Relaxed structures from a DFT study of an N dangling bond (backed by three Ga) near the interface of Al2O3 on GaN(0001)

They can include metastable forms and reference structures, such as a clean host or a free molecule. Learned potentials proposed many of the starting structures, and made any amorphous part.

A reaction's end (Al52Ga75H5N75O79, charge +1), relaxed in HSE06:
286
Lattice="11.4785 0 0 -0.4415 11.47 0 -0.3313 -0.3754 23.6772" pbc="T T T"
N 3.441 0.885 0.01
N 8.767 2.448 0.135
N 2.546 3.983 0.054
N 10.976 4.763 0.148
N 7.883 5.489 0.052
N 6.978 8.56 0.145
N 0.808 10.021 0.13
N 6.557 0.17 0.243
N 0.351 1.667 0.234
N 4.761 6.269 0.166
N 3.923 9.367 0.188
N 1.698 7.04 0.274
N 10.052 7.809 0.322
N 9.175 10.885 0.288
Ga 5.182 1.476 0.699
Ga 2.166 2.19 0.732
Ga 7.378 3.732 0.691
Ga 4.322 4.471 0.75
Ga 10.495 2.992 0.809
Ga 1.248 5.219 0.817
Ga 9.591 5.983 0.832
Ga 6.573 6.752 0.773
Ga 3.493 7.571 0.828
Ga 5.686 9.825 0.84
Ga 2.561 10.609 0.784
Ga 10.981 11.314 0.837
Ga 8.319 0.722 0.87
Ga 0.345 8.305 0.901
Ga 8.697 9.079 0.898
N 5.191 1.439 2.673
N 2.118 2.196 2.689
N 10.506 2.963 2.748
N 7.398 3.721 2.679
N 4.311 4.484 2.707
N 6.536 6.783 2.729
N 2.548 10.614 2.731
N 8.294 0.684 2.789
N 1.237 5.248 2.753
N 9.616 6.001 2.772
N 3.442 7.558 2.76
N 0.355 8.306 2.814
N 8.726 9.084 2.816
N 5.653 9.849 2.769
N 10.958 11.362 2.767
Ga 5.642 3.213 3.343
Ga 6.513 0.179 3.381
Ga 3.438 0.93 3.36
Ga 0.357 1.687 3.381
Ga 8.726 2.478 3.388
Ga 2.557 3.968 3.378
Ga 10.948 4.741 3.406
Ga 7.839 5.492 3.373
Ga 4.769 6.268 3.363
Ga 1.684 7.026 3.416
Ga 10.052 7.79 3.416
Ga 6.959 8.562 3.417
Ga 3.877 9.347 3.389
Ga 0.8 10.097 3.423
Ga 9.18 10.874 3.419
N 6.51 0.176 5.323
N 3.42 0.929 5.311
N 0.341 1.685 5.33
N 8.728 2.465 5.337
N 5.636 3.219 5.298
N 2.537 3.976 5.33
N 7.837 5.509 5.321
N 4.754 6.282 5.313
N 3.863 9.346 5.332
N 10.936 4.743 5.352
N 1.662 7.03 5.355
N 10.05 7.799 5.356
N 6.957 8.58 5.354
N 0.779 10.095 5.357
N 9.174 10.873 5.358
Ga 4.311 4.495 5.936
Ga 11.382 -0.095 5.996
Ga 8.277 0.675 5.973
Ga 5.181 1.443 5.955
Ga 2.098 2.192 5.981
Ga 10.498 2.956 5.984
Ga 7.394 3.733 5.966
Ga 1.218 5.251 5.998
Ga 9.599 6.015 5.977
Ga 6.521 6.789 5.963
Ga 3.429 7.557 5.963
Ga 0.337 8.309 5.994
Ga 8.733 9.083 5.987
Ga 5.628 9.864 5.97
Ga 2.54 10.619 5.978
N -0.094 -0.107 7.943
N 8.271 0.666 7.922
N 5.161 1.45 7.897
N 2.081 2.192 7.939
N 10.494 2.948 7.94
N 7.389 3.738 7.915
N 4.301 4.508 7.877
N 9.584 6.015 7.923
N 6.52 6.812 7.907
N 3.413 7.566 7.909
N 0.329 8.302 7.942
N 8.742 9.084 7.931
N 5.616 9.882 7.914
N 2.519 10.619 7.919
N 1.197 5.255 7.962
Ga 8.713 2.449 8.543
Ga 5.611 3.228 8.52
Ga 2.555 3.977 8.531
Ga 4.75 6.295 8.503
Ga 6.955 8.616 8.527
Ga 3.849 9.359 8.541
Ga 6.49 0.203 8.567
Ga 3.412 0.918 8.569
Ga 0.321 1.66 8.609
Ga 10.882 4.744 8.575
Ga 7.821 5.527 8.567
Ga 1.66 7.051 8.576
Ga 10.046 7.784 8.584
Ga 0.774 10.075 8.602
Ga 9.173 10.874 8.573
N 4.753 6.316 10.43
N 6.449 0.265 10.517
N 3.383 0.91 10.521
N 8.704 2.457 10.479
N 5.592 3.251 10.455
N 2.575 3.978 10.486
N 10.842 4.745 10.547
N 7.78 5.538 10.532
N 10.04 7.756 10.536
N 6.953 8.676 10.46
N 3.831 9.375 10.477
N 9.187 10.884 10.513
N 0.302 1.627 10.597
N 1.675 7.025 10.56
N 0.781 10.012 10.558
Ga 1.192 5.212 10.984
Ga 2.09 2.196 11.107
Ga 10.44 2.928 11.121
Ga 7.359 3.721 11.05
Ga 4.341 4.557 11.084
Ga 6.48 6.881 11.079
Ga 3.463 7.594 11.082
Ga 8.744 9.112 11.083
Ga 5.596 9.939 11.078
Ga 8.253 0.669 11.17
Ga 5.097 1.526 11.187
Ga 0.312 8.236 11.243
Ga 2.511 10.601 11.199
Ga 9.505 6.03 11.269
Ga -0.538 11.255 11.268
H 8.297 0.595 12.703
O 1.057 4.991 12.816
O 6.523 7.412 12.848
O 1.853 2.39 12.933
O 7.272 3.367 12.875
O 4.728 4.779 12.95
O 3.858 7.556 12.891
O 9.029 8.966 12.914
O 5.267 10.064 12.888
O 4.66 1.99 12.992
O -0.278 10.633 13.046
O 10.379 3.011 13.067
O 8.985 6.164 13.136
O 0.19 7.817 13.135
O 2.505 10.823 13.079
Al 0.568 3.479 13.667
Al 8.085 7.696 13.655
Al 5.593 3.328 13.782
Al 5.254 8.46 13.806
Al 8.701 2.953 13.888
Al 4.039 6.12 13.894
Al 0.829 6.354 13.9
Al 10.528 9.18 14.049
Al 4.087 10.972 13.989
Al 2.976 2.325 14.334
Al 1.068 11.071 14.265
O 8.614 1.355 14.691
O 2.43 6.162 14.714
O -0.311 5.367 14.873
Al 9.341 5.79 14.894
O 6.934 8.656 14.855
O 5.542 0.523 15.027
O 0.373 0.82 14.995
O 4.255 9.489 14.996
O 4.157 3.505 15.062
O 5.039 6.899 15.092
O 9.581 7.675 15.112
O 3.108 0.707 15.162
O 6.682 3.017 15.236
O 1.434 3.149 15.194
O 8.957 4.088 15.171
O 0.65 9.552 15.214
O 9.419 10.289 15.188
Al 10.121 0.549 15.265
Al 7.029 1.214 15.588
O 7.519 5.998 15.726
Al 7.942 9.692 15.91
Al 6.468 7.371 16.13
Al 7.461 4.266 16.3
Al 0.607 2.083 16.396
Al 2.519 6.503 16.437
Al 4.499 0.892 16.521
Al -0.129 5.243 16.643
O 7.26 11.142 16.553
O 10.307 1.629 16.657
Al 4.092 9.211 16.676
Al 4.319 3.91 16.776
O 0.789 6.749 16.806
O 2.69 8.195 16.779
Al 0.926 8.76 16.788
O 9.75 5.92 17.026
Al 9.536 7.686 17.013
O 7.925 8.371 17.109
O 6.171 1.484 17.22
O 0.157 3.705 17.435
O 5.905 4.508 17.399
O 3.195 5.205 17.417
O 5.337 8.105 17.379
O 3.84 2.346 17.461
O 10.716 8.927 17.451
O 3.971 10.8 17.506
O 1.444 1.25 17.646
O 8.533 3.862 17.774
Al 9.559 2.472 17.968
Al 7.165 0.403 18.075
O 1.519 9.682 18.35
Al 1.608 -0.089 18.615
O 8.57 1.171 18.726
Al 9.078 5.394 18.714
O 9.698 7.281 19.097
Al 5.087 7.704 19.084
Al 3.47 2.345 19.205
Al 5.934 4.663 19.209
Al 10.331 9.274 19.157
Al 0.348 3.533 19.308
O 5.939 10.821 19.263
O 10.656 2.21 19.376
O 2.189 3.632 19.375
O 10.73 4.995 19.427
Al 2.933 5.33 19.36
O 4.662 6.021 19.415
O 8.803 10.185 19.415
Al 4.094 10.661 19.379
O -0.423 11.077 19.447
O 1.661 6.634 19.456
O 3.747 8.834 19.453
O 3.161 0.516 19.556
Al 9.953 0.534 19.672
O 7.564 5.224 19.726
Al 1.947 8.435 19.654
O 4.938 3.262 19.768
Al 7.187 9.717 19.847
Al -0.207 6.675 19.869
O 6.524 8.139 19.938
O 0.147 8.502 20.148
H 0.844 -0.049 20.781
O 0.545 3.642 21.28
O 3.075 5.13 21.286
O 3.931 10.671 21.313
O 9.42 0.657 21.412
O 6.796 2.069 21.383
O 3.388 2.245 21.438
O 1.423 -0.274 21.549
O 2.063 8.669 21.482
Al 5.342 2.963 21.628
O 8.995 3.856 21.591
O 5.841 4.796 21.566
O 10.792 6.305 21.595
O 7.291 9.781 21.621
Al 7.633 5.138 21.681
O 8.024 6.925 21.741
O 4.848 7.66 21.73
Al 3.126 0.458 21.762
Al 2.239 3.645 21.838
O 10.052 9.233 21.796
Al 8.405 2.135 21.935
Al 6.655 8.095 21.885
Al 0.465 9.444 21.911
Al 10.633 4.505 21.953
Al 4.497 5.907 21.986
Al 3.688 9.02 22.016
Al 8.808 10.492 22.148
Al 9.623 7.501 22.182
H 6.273 -0.223 22.902
H -0.012 1.267 22.895
H 1.346 6.688 22.935
N 5.271 2.859 23.645
